Relaxed structures: Pnma NaMgF3(101) on P4/nmm WO3(001)

1 cell of NaMgF3(101) on 2 of WO3(001), with [10-1] along [110]; the film is strained by −0.7% and −1.0% in the plane and +0.7% along its normal. The learned potential PET-MAD placed the film on the substrate, for up to three pairs of terminations. DFT then relaxed up to 6 Å on each side of the interface, with the rest of the substrate held and the rest of the film rigid, and the same atoms of each slab alone.

The strained slab of Pnma NaMgF3(101) alone (60 F, 20 Mg and 20 Na atoms), relaxed in r2SCAN+rVV10:
100
Lattice="5.3025 5.3025 0 -5.3025 5.3025 0 0 0 32" pbc="T T F"
F -0.886 8.681 7.06
F 1.609 3.65 7.276
F -0.616 5.875 7.274
F -1.093 3.172 7.351
Mg 0.505 2.158 7.72
Mg 3.167 4.68 7.666
Mg -2.107 4.77 7.72
Mg 0.415 7.432 7.667
F 1.963 6.228 7.916
F -3.276 6.292 7.86
F 4.636 5.926 7.987
F 1.661 8.901 7.989
Na 0.598 4.859 9.237
Na -2.061 2.204 9.319
F 0.483 2.62 9.606
F 3.13 4.203 9.552
F -1.643 4.75 9.606
F -0.061 7.394 9.553
Na 0.31 9.879 9.611
Na -2.332 7.233 9.785
F -3.732 5.833 10.982
F 4.108 6.307 11.082
F 2.045 8.371 11.084
F 1.401 5.664 11.205
Mg 0.417 2.038 11.49
Mg -2.225 4.681 11.49
Mg 3.084 4.688 11.479
Mg 0.426 7.347 11.479
F -0.531 9.034 11.708
F 2.038 3.081 11.862
F -1.182 6.302 11.863
F -0.727 3.536 12.001
Na 3.151 7.414 13.137
Na 0.572 4.833 13.244
F 0.381 1.465 13.383
F -2.797 4.645 13.382
F 3.034 5.172 13.407
F 0.909 7.294 13.408
Na -2.463 7.105 13.547
Na 0.263 9.828 13.654
F -1.162 8.405 14.812
F 1.385 3.552 14.919
F -0.71 5.648 14.922
F -1.335 2.928 15.058
Mg 0.337 1.949 15.301
Mg -2.312 4.6 15.301
Mg 2.99 4.6 15.3
Mg 0.338 7.252 15.301
F -3.292 6.272 15.545
F 4.595 5.648 15.682
F 1.388 8.855 15.682
F 1.837 6.097 15.789
Na 0.414 4.677 16.95
Na 3.137 7.398 17.056
F 0.297 2.435 17.219
F 2.946 4.031 17.195
F -1.828 4.557 17.22
F -0.231 7.211 17.195
Na 0.103 9.671 17.36
Na -2.474 7.09 17.466
F -3.899 5.668 18.624
F 3.951 6.117 18.732
F 1.856 8.213 18.734
F 1.231 5.493 18.871
Mg 0.253 1.863 19.112
Mg -2.399 4.515 19.113
Mg 2.903 4.514 19.114
Mg 0.253 7.166 19.114
F -0.727 8.837 19.358
F 1.857 2.911 19.495
F -1.349 6.118 19.494
F -0.9 3.36 19.602
Na 2.978 7.24 20.751
Na 0.397 4.66 20.875
F 0.209 1.3 21.008
F -2.961 4.474 21.009
F 2.85 4.985 21.052
F 0.723 7.116 21.053
Na -2.625 6.94 21.158
Na 0.087 9.648 21.283
F -1.343 8.223 22.518
F 1.198 3.409 22.588
F -0.852 5.461 22.589
F -1.501 2.762 22.657
Mg 0.173 1.782 22.934
Mg -2.478 4.437 22.936
Mg 2.796 4.449 22.968
Mg 0.186 7.06 22.969
F -3.458 6.107 23.128
F 4.427 5.473 23.312
F 1.212 8.689 23.314
F 1.709 5.973 23.511
Na 0.22 4.472 24.638
Na 3.099 7.364 24.658
F 0.124 2.166 24.869
F 2.785 3.92 24.884
F -2.094 4.386 24.869
Na -2.588 6.973 24.937
F -0.339 7.052 24.885
Na -0.267 9.301 24.864

The interface (60 F, 20 Mg, 20 Na, 72 O and 24 W atoms), relaxed in r2SCAN+rVV10:
196
Lattice="5.3025 5.3025 0 -5.3025 5.3025 0 0 0 57.6" pbc="T T F"
O 0 2.65 7.165
O 0 7.953 7.165
W 0.006 2.653 8.85
W 0.006 7.955 8.85
O -3.957 4.006 9.115
O -1.36 3.998 9.115
O 1.346 4.006 9.115
O 3.942 3.998 9.115
O -3.952 6.601 9.125
O -1.353 6.601 9.127
O 1.351 6.601 9.125
O 3.949 6.601 9.127
W -2.647 5.304 9.541
W 2.656 5.304 9.541
O -0.003 2.655 11.173
O -0.003 7.958 11.173
O -2.65 5.3 11.259
O 2.653 5.3 11.259
W 0 2.651 12.928
W 0 7.954 12.928
O -1.326 1.326 13.184
O 1.326 1.326 13.184
O -3.977 3.977 13.184
O -1.326 3.977 13.184
O 1.326 3.977 13.184
O 3.977 3.977 13.184
O -1.326 6.628 13.184
O 1.326 6.628 13.184
W -2.651 5.303 13.441
W 2.651 5.303 13.441
O 0 2.651 15.095
O 0 7.954 15.095
O -2.651 5.303 15.194
O 2.651 5.303 15.194
W 0 2.651 16.848
W 0 7.954 16.848
O -1.326 1.326 17.105
O 1.326 1.326 17.105
O -3.977 3.977 17.105
O -1.326 3.977 17.105
O 1.326 3.977 17.105
O 3.977 3.977 17.105
O -1.326 6.628 17.105
O 1.326 6.628 17.105
W -2.651 5.303 17.361
W 2.651 5.303 17.361
O 0 2.651 19.015
O 0 7.954 19.015
O -2.651 5.303 19.114
O 2.651 5.303 19.114
W 0 2.651 20.768
W 0 7.954 20.768
O -1.326 1.326 21.025
O 1.326 1.326 21.025
O -3.977 3.977 21.025
O -1.326 3.977 21.025
O 1.326 3.977 21.025
O 3.977 3.977 21.025
O -1.326 6.628 21.025
O 1.326 6.628 21.025
W -2.651 5.303 21.282
W 2.651 5.303 21.282
O 0 2.651 22.936
O 0 7.954 22.936
O -2.651 5.303 23.035
O 2.651 5.303 23.035
W 0 2.651 24.689
W 0 7.954 24.689
O -1.326 1.326 24.945
O 1.326 1.326 24.945
O -3.977 3.977 24.945
O -1.326 3.977 24.945
O 1.326 3.977 24.945
O 3.977 3.977 24.945
O -1.326 6.628 24.945
O 1.326 6.628 24.945
W -2.653 5.301 25.229
W 2.651 5.302 25.227
O -0.028 2.631 26.878
O 0.045 7.997 26.879
O -2.655 5.304 26.974
O 2.644 5.286 26.97
W -0.068 2.608 28.605
W 0.051 7.981 28.605
O 1.297 1.351 28.995
O 1.278 3.924 29.027
O -1.311 3.956 28.982
O 1.301 6.645 28.977
O 3.971 6.626 28.988
O -1.29 6.67 28.984
O -1.302 9.244 28.991
O 1.32 9.27 29.064
W 2.607 5.23 29.269
W -2.624 5.358 29.272
O 2.604 5.257 30.951
O -2.567 5.395 30.962
F 0.685 1.256 32.414
F -1.396 3.342 32.413
Na -1.164 6.795 32.432
F 1.094 7.009 32.404
F -0.952 9.052 32.406
Na 1.264 9.228 32.362
Na 0.918 3.571 32.664
Na 3.74 6.398 32.701
F 2.278 4.935 33.826
F -0.454 5.394 33.982
F -2.567 7.505 33.982
F -3.165 4.794 34.143
Mg 1.132 1.153 34.338
Mg -1.503 3.789 34.337
Mg 3.795 3.809 34.313
Mg 1.152 6.452 34.312
F 0.162 2.818 34.646
F 4.831 5.408 34.696
F 2.751 7.488 34.694
F -0.004 7.955 34.813
Na -1.429 6.529 36.003
Na 1.291 9.25 36.12
F 3.242 3.767 36.238
F 1.11 5.898 36.238
F -1.554 4.274 36.274
F -3.686 6.404 36.275
Na 3.562 6.221 36.401
Na 0.99 3.646 36.533
F -0.441 2.217 37.688
F 2.106 7.969 37.796
F 0.011 10.064 37.798
F -0.614 7.345 37.935
Mg 1.058 1.064 38.178
Mg -1.592 3.715 38.177
Mg 3.71 3.715 38.178
Mg 1.058 6.366 38.178
F 2.73 5.386 38.422
F 2.108 2.667 38.559
F 0.013 4.762 38.559
F -2.745 5.211 38.666
Na 1.134 9.093 39.826
Na -1.445 6.513 39.933
F 0.489 1.023 40.071
F -1.636 3.145 40.072
F 1.017 6.852 40.096
F -1.108 8.974 40.097
Na 0.823 3.482 40.236
Na 3.549 6.205 40.343
F 2.124 4.782 41.501
F -0.631 5.231 41.608
F -2.726 7.327 41.611
F -3.351 4.608 41.747
Mg 0.973 0.978 41.99
Mg -1.679 3.629 41.99
Mg 3.624 3.63 41.99
Mg 0.973 6.28 41.989
F -0.007 2.649 42.234
F 4.673 5.232 42.371
F 2.578 7.328 42.371
F -0.18 7.777 42.478
Na -1.603 6.356 43.639
Na 1.121 9.078 43.745
F 3.055 3.588 43.883
F -1.72 4.115 43.908
F 0.93 5.71 43.884
F -3.845 6.237 43.909
Na 3.389 6.048 44.049
Na 0.812 3.468 44.155
F -0.615 2.041 45.294
F 1.926 7.8 45.43
F -0.157 9.885 45.432
F -0.804 7.153 45.578
Mg 0.888 0.899 45.797
Mg -1.757 3.543 45.797
Mg 0.879 6.191 45.807
Mg -1.765 8.838 45.807
F 2.561 5.216 46.084
F 1.921 2.511 46.202
F -0.146 4.575 46.204
F -2.905 5.052 46.308
Na 0.996 8.951 47.503
F 0.308 0.838 47.683
F -1.825 2.963 47.683
Na -1.645 6.314 47.675
F 0.83 6.674 47.735
F -1.284 8.791 47.735
Na 0.714 3.368 47.97
Na 3.366 6.021 48.051
F -0.676 4.956 49.317
F -3.004 7.285 49.318
F -3.37 4.588 49.446
F 1.996 4.652 49.39
Mg 0.765 0.808 49.563
Mg -1.848 3.42 49.561
Mg 0.795 6.204 49.615
Mg -1.754 8.754 49.614
F -0.254 2.402 49.947
F 4.581 5.003 50.017
F 2.345 7.239 50.018
F -0.456 7.503 50.226

The strained slab of Pnma NaMgF3(101) alone (60 F, 20 Mg and 20 Na atoms), relaxed in r2SCAN+rVV10:
100
Lattice="5.3025 5.3025 0 -5.3025 5.3025 0 0 0 32" pbc="T T F"
F 0.741 1.204 7.138
F -1.466 3.403 7.139
Na -1.059 6.906 7.144
F 1.188 6.986 7.128
F -0.973 9.152 7.129
Na 1.272 9.228 7.053
Na 0.862 3.533 7.341
Na 3.746 6.406 7.355
F 2.262 4.922 8.501
F -0.458 5.416 8.684
F -2.546 7.505 8.688
F -3.181 4.784 8.877
Mg 3.788 3.833 9.033
Mg 1.172 6.447 9.033
Mg 1.141 1.154 9.061
Mg -1.509 3.804 9.062
F 0.164 2.827 9.342
F 4.825 5.428 9.434
F 2.764 7.488 9.436
F 0.001 7.963 9.495
Na -1.425 6.545 10.712
Na 1.287 9.245 10.838
F 3.244 3.771 10.953
F -1.541 4.29 10.994
F 1.114 5.901 10.953
F -3.676 6.423 10.994
Na 3.57 6.232 11.132
Na 0.99 3.647 11.248
F -0.435 2.225 12.402
F 2.113 7.976 12.51
F 0.018 10.072 12.512
F -0.608 7.352 12.649
Mg 1.065 1.072 12.892
Mg -1.586 3.722 12.891
Mg 3.717 3.722 12.892
Mg 1.064 6.373 12.892
F 2.737 5.394 13.136
F 2.115 2.675 13.273
F 0.019 4.77 13.273
F -2.738 5.219 13.38
Na 1.141 9.101 14.54
Na -1.438 6.52 14.647
F 0.496 1.03 14.785
F -1.629 3.152 14.786
F 1.024 6.86 14.81
F -1.101 8.981 14.811
Na 0.83 3.49 14.95
Na 3.555 6.212 15.057
F 2.131 4.79 16.215
F -0.624 5.239 16.322
F -2.719 7.335 16.325
F -3.345 4.615 16.461
Mg 0.98 0.985 16.704
Mg -1.673 3.636 16.704
Mg 3.631 3.637 16.704
Mg 0.98 6.288 16.703
F 0 2.657 16.948
F 4.68 5.24 17.085
F 2.585 7.335 17.085
F -0.173 7.784 17.192
Na -1.596 6.364 18.352
Na 1.127 9.085 18.459
F 3.061 3.596 18.597
F -1.713 4.123 18.622
F 0.936 5.718 18.598
F -3.838 6.244 18.623
Na 3.395 6.056 18.763
Na 0.819 3.475 18.869
F -0.608 2.049 20.008
F 1.933 7.808 20.144
F -0.15 9.893 20.146
F -0.798 7.161 20.292
Mg 0.895 0.906 20.511
Mg -1.75 3.551 20.511
Mg 0.886 6.199 20.521
Mg -1.758 8.846 20.521
F 2.567 5.223 20.797
F 1.927 2.518 20.916
F -0.139 4.583 20.918
F -2.899 5.06 21.022
Na 1.003 8.958 22.216
F 0.315 0.845 22.397
F -1.818 2.971 22.397
Na -1.639 6.322 22.389
F 0.837 6.682 22.449
F -1.278 8.799 22.449
Na 0.721 3.375 22.684
Na 3.373 6.028 22.765
F -0.669 4.964 24.031
F -2.998 7.292 24.032
F 2.003 4.659 24.104
F -3.364 4.596 24.16
Mg 0.772 0.816 24.277
Mg -1.841 3.428 24.275
Mg 0.802 6.212 24.329
Mg -1.748 8.761 24.328
F -0.247 2.41 24.661
F 4.588 5.011 24.73
F 2.352 7.247 24.732
F -0.449 7.511 24.94
